Relaxed surfaces of CdMg3V4F16 (Immm)

Miller indices refer to the conventional cell with roughly a = 6.8 Å, b = 6.8 Å, c = 12.7 Å. A slab's termination, or an adsorbate's site, needn't be the most stable one. Unless it was free, the lattice is the bulk crystal's, which may come from another functional.

A (100) slab (4 Cd, 64 F, 12 Mg and 16 V atoms), relaxed in r2SCAN+U:
96
Lattice="6.7681 0 0 0 12.7277 0 0 0 27.5754" pbc="T T F"
F 0 0 7.296
F 0 3.194 7.321
F 0 9.533 7.32
F 0 6.364 7.43
V 0 1.596 8.538
V 0 11.131 8.538
F 2.155 1.541 8.616
F 4.613 1.541 8.616
F 2.115 4.562 8.56
F 4.653 4.562 8.56
V 0 4.723 8.625
Cd 3.384 6.364 8.567
V 0 8.004 8.624
F 2.115 8.166 8.56
F 4.653 8.166 8.56
F 2.155 11.187 8.616
F 4.613 11.187 8.616
Mg 3.384 3.081 8.831
Mg 3.384 9.647 8.831
Mg 3.384 0 8.866
F 0 0 9.888
F 0 3.146 10.052
F 0 6.364 10.052
F 0 9.582 10.052
F 3.384 3.152 10.749
F 3.384 9.576 10.749
F 3.384 0 10.805
F 3.384 6.364 10.769
Cd 0 0 12.026
Mg 0 3.255 12.033
Mg 0 6.364 12.021
Mg 0 9.473 12.033
F 1.336 1.776 12.104
F 5.432 1.776 12.104
F 1.284 4.799 12.07
V 3.384 4.75 12.106
F 5.484 4.799 12.07
F 1.284 7.929 12.069
F 5.484 7.929 12.069
V 3.384 7.978 12.105
F 1.336 10.951 12.104
F 5.432 10.951 12.104
V 3.384 1.622 12.183
V 3.384 11.106 12.183
F 3.384 6.364 13.377
F 3.384 0 13.534
F 3.384 3.197 13.526
F 3.384 9.53 13.526
F 0 3.167 14.05
F 0 6.364 14.041
F 0 9.561 14.05
F 0 0 14.198
V 0 4.742 15.392
V 0 7.986 15.392
V 0 1.614 15.47
F 2.1 1.565 15.506
F 4.668 1.565 15.506
Mg 3.384 3.109 15.543
F 2.048 4.587 15.472
F 4.72 4.587 15.472
Cd 3.384 6.364 15.549
F 2.048 8.14 15.472
F 4.72 8.14 15.472
Mg 3.384 9.618 15.543
V 0 11.114 15.47
F 2.1 11.162 15.506
F 4.668 11.162 15.506
Mg 3.384 0 15.554
F 0 0 16.807
F 0 3.212 16.826
F 0 6.364 16.771
F 0 9.516 16.826
F 3.384 0 17.524
F 3.384 3.218 17.524
F 3.384 9.51 17.523
F 3.384 6.364 17.687
Mg 0 3.283 18.744
Mg 0 6.364 18.71
Mg 0 9.445 18.744
Cd 0 0 19.008
V 3.384 1.64 18.951
F 1.269 1.802 19.016
F 5.499 1.802 19.016
F 1.229 4.823 18.96
V 3.384 4.768 19.037
F 5.539 4.823 18.96
F 1.229 7.905 18.96
F 5.539 7.905 18.96
V 3.384 7.96 19.037
F 1.269 10.926 19.015
F 5.499 10.926 19.015
V 3.384 11.087 18.951
F 3.384 0 20.145
F 3.384 3.17 20.255
F 3.384 6.364 20.279
F 3.384 9.558 20.255

A (101) slab (2 Cd, 32 F, 6 Mg and 8 V atoms, net moment 0.1 μB), relaxed in r2SCAN+U with the first 18 atoms held:
48
Lattice="6.7681 0 0 -3.3841 7.2166 0 0 0 26.31" pbc="T T F"
F -1.28 6.986 11.016
F 1.28 6.986 11.016
V 3.384 7.06 11.055
F 3.384 5.019 11.39
Mg 3.384 1.127 11.742
F 0 4.658 12.064
F 2.056 2.433 12.44
F 4.712 2.433 12.44
V 0 2.583 12.52
F 0 0.557 13.028
Cd 3.384 4.007 13.282
F 3.384 0.241 13.536
V 0 5.431 14.043
F -2.056 5.582 14.124
F 2.056 5.582 14.124
F 0 3.356 14.499
Mg 3.384 6.887 14.822
F 3.384 2.995 15.174
Cd 3.384 6.614 6.187
F 3.384 3.394 7.633
F 1.448 1.728 8.115
F 5.32 1.728 8.115
V 3.384 1.528 8.174
F 0 6.874 8.613
Mg 0 2.753 8.89
F 3.384 6.295 9.188
F -1.261 4.249 9.471
F 1.261 4.249 9.471
V 3.384 4.295 9.457
F 3.384 2.216 10.038
Mg 0 5.655 10.196
F 0 1.86 10.589
F 1.293 1.02 15.511
V 3.384 0.978 15.54
F 5.475 1.02 15.511
F 0 6.168 15.974
Mg 0 2.359 16.35
F 3.384 5.781 16.512
V 3.384 3.717 17.109
F -1.258 3.763 17.086
F 1.258 3.763 17.086
F 3.384 1.743 17.397
Mg 0 5.266 17.667
F 0 1.133 17.917
V 3.384 6.475 18.374
F -1.446 6.277 18.46
F 1.446 6.277 18.46
F 3.384 4.599 18.924

A (110) slab (3 Cd, 48 F, 9 Mg and 12 V atoms), relaxed in r2SCAN+U with the first 32 atoms held:
72
Lattice="7.9706 0 0 -2.1913 7.6635 0 0 0 28.4891" pbc="T T F"
F 5.981 0.327 11.611
F 3.59 2.173 11.577
F 1.102 4.049 11.577
F -1.33 5.841 11.611
F 6.268 3.06 12.079
F 3.753 4.977 12.095
F 1.219 6.868 12.079
F 0.916 1.215 12.182
V 2.764 0.938 13.069
V 0.142 2.915 13.069
V 5.632 4.786 13.069
V 3.053 6.731 13.069
F 1.99 2.638 13.955
F 4.932 6.54 14.042
F 4.608 0.793 14.058
F -0.504 4.649 14.058
F 4.895 3.526 14.526
F 2.044 5.676 14.526
F 7.287 1.68 14.56
F -0.388 7.468 14.56
Mg 0.016 0.021 15.468
Mg 5.514 1.887 15.468
Cd 2.906 3.853 15.468
Mg 0.298 5.82 15.468
F 6.199 0.239 16.376
F 3.767 2.03 16.41
F 0.916 4.18 16.41
F -1.475 6.026 16.376
F 0.88 1.166 16.894
F 6.316 3.057 16.878
F 1.203 6.913 16.878
F 3.822 5.068 16.981
F 6.445 3.189 7.259
F 3.768 4.997 7.333
F 1.293 7.073 7.259
F 0.954 1.267 7.407
V 2.736 0.966 8.305
V 0.176 2.897 8.305
V 5.557 4.688 8.255
V 2.978 6.632 8.255
F 4.876 6.467 9.097
F 4.636 0.814 9.202
F -0.493 4.682 9.202
F 2.045 2.712 9.296
F 7.136 1.889 9.765
F 4.679 3.631 9.794
F 2.204 5.497 9.794
F -0.146 7.38 9.765
Cd 0.005 0.007 10.637
Mg 5.368 1.963 10.669
Mg 2.892 3.835 10.699
Mg 0.412 5.701 10.67
V 2.747 0.954 17.863
V 0.162 2.904 17.863
V 5.669 4.83 17.872
V 3.085 6.778 17.872
F 4.599 0.838 18.833
F 2.061 2.733 18.759
F -0.459 4.652 18.833
F 4.943 6.554 18.809
F 7.204 1.902 19.42
F 4.764 3.728 19.378
F 2.275 5.605 19.378
F -0.152 7.45 19.42
Mg 5.34 1.957 20.236
Mg 2.862 3.794 20.178
Mg 0.414 5.672 20.236
Cd 0.025 0.033 20.519
F 3.719 2.401 21.153
F 1.287 4.237 21.153
F 6.154 0.657 21.375
F -1.061 6.097 21.375

A (010) slab (4 Cd, 64 F, 12 Mg and 16 V atoms), relaxed in r2SCAN+U:
96
Lattice="6.8061 0 0 0 12.7277 0 0 0 27.3687" pbc="T T F"
F 0 1.847 7.195
F 0 10.882 7.195
F 0 4.845 7.396
F 0 7.883 7.396
Cd 0 0 8.258
Mg 0 3.269 8.483
Mg 0 9.459 8.482
F 2.176 0 8.58
F 4.63 0 8.58
F 2.065 3.212 8.562
F 4.741 3.212 8.562
Mg 0 6.364 8.554
F 2.065 9.516 8.563
F 4.741 9.516 8.563
V 3.403 1.642 8.73
V 3.403 4.777 8.707
F 2.067 6.364 8.683
F 4.739 6.364 8.683
V 3.403 7.95 8.708
V 3.403 11.085 8.73
F 0 1.736 9.84
F 0 10.992 9.84
F 0 4.774 9.897
F 0 7.953 9.897
F 3.403 4.576 10.713
F 3.403 8.152 10.713
F 3.403 1.55 10.762
F 3.403 11.178 10.762
V 0 1.609 11.898
V 0 11.12 11.897
F 1.39 0 11.988
F 5.416 0 11.988
F 1.411 3.155 11.965
F 5.395 3.155 11.965
V 0 4.716 11.954
F 1.265 6.364 11.974
F 5.541 6.364 11.974
V 0 8.012 11.954
F 1.411 9.573 11.964
F 5.395 9.573 11.964
Mg 3.403 0 12.058
Mg 3.403 3.102 12.056
Cd 3.403 6.364 12.102
Mg 3.403 9.627 12.055
F 3.403 1.559 13.308
F 3.403 11.169 13.308
F 3.403 4.565 13.39
F 3.403 8.163 13.391
F 0 1.8 13.978
F 0 10.929 13.978
F 0 4.806 14.061
F 0 7.923 14.061
Cd 0 0.001 15.267
Mg 0 3.263 15.313
Mg 0 6.364 15.311
Mg 0 9.466 15.313
F 2.138 0 15.395
F 4.668 0 15.395
V 3.403 1.648 15.415
F 1.992 3.209 15.404
F 4.814 3.209 15.404
F 2.013 6.364 15.38
F 4.793 6.364 15.38
F 1.992 9.519 15.404
F 4.814 9.519 15.404
V 3.403 11.08 15.415
V 3.403 4.756 15.471
V 3.403 7.973 15.471
F 0 4.814 16.607
F 0 7.914 16.607
F 0 1.788 16.656
F 0 10.94 16.656
F 3.403 1.589 17.472
F 3.403 4.628 17.529
F 3.403 8.1 17.529
F 3.403 11.138 17.472
V 0 4.721 18.639
V 0 8.006 18.639
F 1.336 0 18.686
F 5.47 0 18.686
V 0 1.586 18.661
V 0 11.141 18.661
Mg 3.403 0 18.815
F 1.338 3.152 18.806
F 5.468 3.152 18.806
F 1.227 6.364 18.789
F 5.579 6.364 18.789
F 1.338 9.575 18.807
F 5.468 9.575 18.807
Mg 3.403 3.095 18.886
Mg 3.403 9.633 18.886
Cd 3.403 6.364 19.111
F 3.403 1.519 19.973
F 3.403 11.209 19.973
F 3.403 4.518 20.174
F 3.403 8.211 20.174
